Relaxed structures: I-42d CuAlTe2(110) on P31c Ge3N4(10-10)

2 cells of CuAlTe2(110) on 2 of Ge3N4(10-10), with [1-10] along [1-210]; the film is strained by −0.8% and −3.5% in the plane and +1.5% along its normal. The learned potential PET-MAD placed the film on the substrate, for up to three pairs of terminations. DFT then relaxed up to 6 Å on each side of the interface, with the rest of the substrate held and the rest of the film rigid, and the same atoms of each slab alone.

The interface (18 Al, 18 Cu, 72 Ge, 96 N and 36 Te atoms), relaxed in r2SCAN+rVV10:
240
Lattice="0 8.2073 0 -11.8711 0 0 0 0 53.76" pbc="T T F"
Ge -6.013 0.799 6.712
Ge -0.078 0.799 6.712
N -10.157 1.063 6.858
N -4.222 1.063 6.858
N -9.619 4.078 7.067
N -3.684 4.078 7.067
N -7.36 1.734 7.342
N -1.425 1.734 7.342
N -11.764 7.285 7.294
N -5.828 7.285 7.294
Ge -9.124 2.467 7.407
Ge -3.189 2.467 7.407
N -8.726 6.63 7.684
N -2.79 6.63 7.684
Ge -10.057 7.738 7.954
Ge -4.122 7.738 7.954
Ge -9.059 4.948 8.53
Ge -3.124 4.948 8.53
Ge -7.123 6.827 8.516
Ge -1.187 6.827 8.516
N -7.273 5.161 9.242
N -1.338 5.161 9.242
Ge -7.186 1.698 9.255
Ge -1.251 1.698 9.255
N -8.803 2.528 9.356
N -2.868 2.528 9.356
N -10.173 0.004 9.728
N -4.238 0.004 9.728
N -11.663 2.604 9.764
N -5.728 2.604 9.764
N -7.145 8.18 9.763
N -1.21 8.18 9.763
N -10.307 5.278 9.906
N -4.372 5.278 9.906
Ge -5.962 4.372 10.243
Ge -0.026 4.372 10.243
Ge -10.144 1.727 10.309
Ge -4.208 1.727 10.309
Ge -10.12 6.816 10.891
Ge -4.184 6.816 10.891
Ge -7.14 7.851 11.535
Ge -1.205 7.851 11.535
N -11.611 6.886 11.953
N -8.644 6.915 11.969
N -5.676 6.886 11.953
N -2.708 6.915 11.969
N -10.255 1.777 12.139
N -4.32 1.777 12.139
N -6.308 4.104 12.067
N -0.373 4.104 12.067
N -7.288 1.226 12.457
N -1.352 1.226 12.457
Ge -5.936 2.436 12.746
Ge -0.001 2.436 12.746
Ge -5.936 5.526 13.171
Ge -0.001 5.526 13.171
Ge -8.904 1.423 13.332
Ge -2.968 1.423 13.332
Ge -8.904 6.54 13.756
Ge -2.968 6.54 13.756
N -10.255 5.329 14.046
N -4.32 5.329 14.046
N -9.276 0 14.436
N -3.34 0 14.436
N -7.288 5.88 14.364
N -1.352 5.88 14.364
N -11.611 2.811 14.533
N -8.644 2.782 14.55
N -5.676 2.811 14.533
N -2.708 2.782 14.55
Ge -10.109 3.767 15.004
Ge -4.173 3.767 15.004
Ge -7.141 2.712 15.613
Ge -1.206 2.712 15.613
Ge -8.904 0.245 16.22
Ge -2.968 0.245 16.22
Ge -7.141 5.831 16.196
Ge -1.206 5.831 16.196
N -7.288 1.101 16.487
N -1.352 1.101 16.487
N -10.104 4.104 16.805
N -7.136 4.104 16.805
N -4.168 4.104 16.805
N -1.201 4.104 16.805
N -11.611 6.717 16.822
N -8.644 6.717 16.788
N -5.676 6.717 16.822
N -2.708 6.717 16.788
N -10.255 1.101 17.123
N -4.32 1.101 17.123
Ge -5.936 0.245 17.39
Ge -0.001 0.245 17.39
Ge -10.109 5.831 17.414
Ge -4.173 5.831 17.414
Ge -10.109 2.712 17.997
Ge -4.173 2.712 17.997
Ge -7.141 3.767 18.606
Ge -1.206 3.767 18.606
N -11.611 2.782 19.06
N -8.644 2.811 19.077
N -5.676 2.782 19.06
N -2.708 2.811 19.077
N -6.308 0 19.174
N -0.373 0 19.174
N -10.255 5.88 19.246
N -4.32 5.88 19.246
N -7.288 5.329 19.564
N -1.352 5.329 19.564
Ge -5.936 6.54 19.854
Ge -0.001 6.54 19.854
Ge -5.936 1.423 20.279
Ge -0.001 1.423 20.279
Ge -8.904 5.526 20.439
Ge -2.968 5.526 20.439
Ge -8.904 2.436 20.864
Ge -2.968 2.436 20.864
N -10.255 1.226 21.154
N -4.32 1.226 21.154
N -7.288 1.777 21.472
N -1.352 1.777 21.472
N -9.276 4.104 21.544
N -3.34 4.104 21.544
N -11.611 6.915 21.641
N -5.676 6.915 21.641
N -8.644 6.886 21.658
N -2.708 6.886 21.658
Ge -10.112 7.865 22.114
Ge -4.173 7.869 22.094
Ge -7.141 6.817 22.718
Ge -1.204 6.824 22.729
Ge -1.218 1.742 23.309
Ge -7.16 1.756 23.296
Ge -8.912 4.349 23.342
Ge -2.965 4.355 23.336
N -1.364 5.232 23.647
N -7.304 5.234 23.675
N -7.128 0.027 23.862
N -4.189 0.008 23.87
N -1.197 0.012 23.911
N -8.672 2.61 23.897
N -2.732 2.615 23.894
N -11.634 2.662 23.906
N -5.702 2.659 23.926
N -10.118 8.186 23.902
N -10.216 5.189 24.313
N -4.294 5.205 24.29
Ge -10.164 1.717 24.478
Ge -4.211 1.728 24.478
Ge -5.933 4.369 24.569
Ge -0.007 4.383 24.587
Ge -4.171 6.854 25.105
Ge -10.109 6.821 25.172
Ge -7.133 7.889 25.647
Ge -1.19 7.793 25.711
N -11.666 6.745 26.111
N -5.725 6.864 26.074
N -10.348 1.642 26.303
N -4.393 1.66 26.309
N -8.736 7.249 26.333
N -2.851 7.219 26.31
N -0.436 4.046 26.352
N -6.215 4.075 26.415
N -1.417 1.137 26.737
N -7.334 1.217 26.658
Ge -5.965 2.351 26.986
Ge -0.066 2.351 26.958
Ge -3.174 0.633 27.277
Ge -9.05 0.71 27.265
Al -5.948 5.596 27.303
Cu 0 5.44 27.491
Cu -3.963 0.376 29.502
Al -9.917 0.681 29.548
Te -5.103 2.657 29.482
Te -11.318 2.886 29.459
Te -5.026 6.281 29.61
Te -11.22 6.642 29.593
Te -8.402 4.636 31.35
Cu -6.767 6.602 31.41
Te -2.414 0.548 31.536
Al -6.825 2.571 31.491
Cu -0.931 2.615 31.502
Te -2.533 4.57 31.486
Te -8.301 0.43 31.597
Al -0.961 6.569 31.615
Te -11.338 2.555 33.609
Al -9.735 4.641 33.608
Cu -3.799 4.652 33.633
Te -5.414 6.631 33.641
Cu -9.795 0.532 33.664
Al -3.898 0.546 33.691
Te -5.408 2.653 33.718
Te -11.315 6.717 33.762
Te -8.383 0.58 35.797
Cu -6.826 2.585 35.836
Al -0.906 2.593 35.831
Te -2.448 4.683 35.797
Al -6.842 6.697 35.831
Cu -0.891 6.689 35.836
Te -2.436 0.494 35.868
Te -8.372 4.598 35.868
Al -9.81 0.54 37.995
Cu -3.859 0.533 37.988
Te -5.406 2.546 37.958
Te -11.35 2.631 38.029
Cu -9.794 4.637 37.988
Al -3.874 4.644 37.995
Te -11.341 6.649 37.958
Te -5.415 6.735 38.029
Te -2.448 0.58 40.117
Te -8.383 4.683 40.117
Te -8.372 0.494 40.188
Al -6.842 2.593 40.151
Cu -0.891 2.585 40.157
Te -2.436 4.598 40.188
Cu -6.826 6.689 40.157
Al -0.906 6.697 40.151
Al -3.865 0.504 42.299
Cu -9.782 0.557 42.329
Te -11.374 2.55 42.279
Al -9.801 4.607 42.299
Cu -3.846 4.661 42.329
Te -5.439 6.653 42.279
Te -5.384 2.62 42.362
Te -11.319 6.724 42.362
Te -2.389 0.467 44.44
Te -8.326 0.714 44.426
Te -8.324 4.571 44.44
Te -2.391 4.818 44.426
Al -0.972 2.654 44.47
Al -6.908 6.758 44.47
Cu -6.483 2.712 44.721
Cu -0.547 6.815 44.721
Al -10.454 0.323 45.87
Cu -4.393 0.562 45.929
Al -4.518 4.427 45.87
Cu -10.329 4.666 45.929
Te -11.505 2.54 46.68
Te -5.569 6.644 46.68
Te -5.505 2.471 47.071
Te -11.441 6.575 47.071

The strained slab of I-42d CuAlTe2(110) alone (18 Al, 18 Cu and 36 Te atoms), relaxed in r2SCAN+rVV10:
72
Lattice="0 8.2073 0 -11.8711 0 0 0 0 32" pbc="T T F"
Te -11.438 2.649 6.921
Te -5.502 6.753 6.921
Te -5.54 2.569 7.295
Te -11.476 6.672 7.295
Cu -4.373 0.449 8.036
Cu -10.309 4.553 8.036
Al -10.447 0.695 8.123
Al -4.512 4.798 8.123
Cu -0.569 2.416 9.26
Cu -6.504 6.519 9.26
Te -2.381 0.541 9.533
Al -6.888 2.457 9.515
Te -8.317 4.644 9.533
Al -0.952 6.56 9.515
Te -8.319 0.291 9.565
Te -2.384 4.394 9.565
Te -11.315 2.482 11.611
Te -5.379 6.586 11.611
Cu -9.78 0.44 11.662
Al -3.853 0.495 11.691
Te -5.43 2.556 11.719
Cu -3.845 4.544 11.662
Al -9.789 4.599 11.691
Te -11.366 6.66 11.719
Te -8.372 0.499 13.805
Cu -6.815 2.505 13.844
Al -0.895 2.513 13.839
Te -2.436 4.603 13.805
Al -6.83 6.617 13.839
Cu -0.879 6.609 13.844
Te -2.425 0.414 13.875
Te -8.36 4.518 13.875
Al -9.798 0.46 16.003
Cu -3.847 0.453 15.995
Te -5.394 2.466 15.966
Te -11.339 2.551 16.037
Cu -9.783 4.557 15.995
Al -3.862 4.564 16.003
Te -11.33 6.569 15.966
Te -5.403 6.655 16.037
Te -2.436 0.499 18.125
Te -8.372 4.603 18.125
Te -8.36 0.414 18.196
Al -6.83 2.513 18.159
Cu -0.879 2.505 18.164
Te -2.425 4.518 18.196
Cu -6.815 6.609 18.164
Al -0.895 6.617 18.159
Al -3.854 0.423 20.307
Cu -9.77 0.477 20.337
Te -11.363 2.47 20.287
Al -9.789 4.527 20.307
Cu -3.835 4.581 20.337
Te -5.427 6.573 20.287
Te -5.372 2.54 20.37
Te -11.308 6.643 20.37
Te -2.377 0.387 22.448
Te -8.315 0.634 22.433
Te -8.313 4.491 22.448
Te -2.379 4.738 22.433
Al -0.961 2.574 22.477
Al -6.896 6.678 22.477
Cu -6.471 2.631 22.729
Cu -0.536 6.735 22.729
Al -10.442 0.243 23.878
Cu -4.382 0.482 23.937
Al -4.507 4.347 23.878
Cu -10.317 4.586 23.937
Te -11.493 2.46 24.688
Te -5.558 6.564 24.688
Te -5.494 2.391 25.079
Te -11.429 6.494 25.079
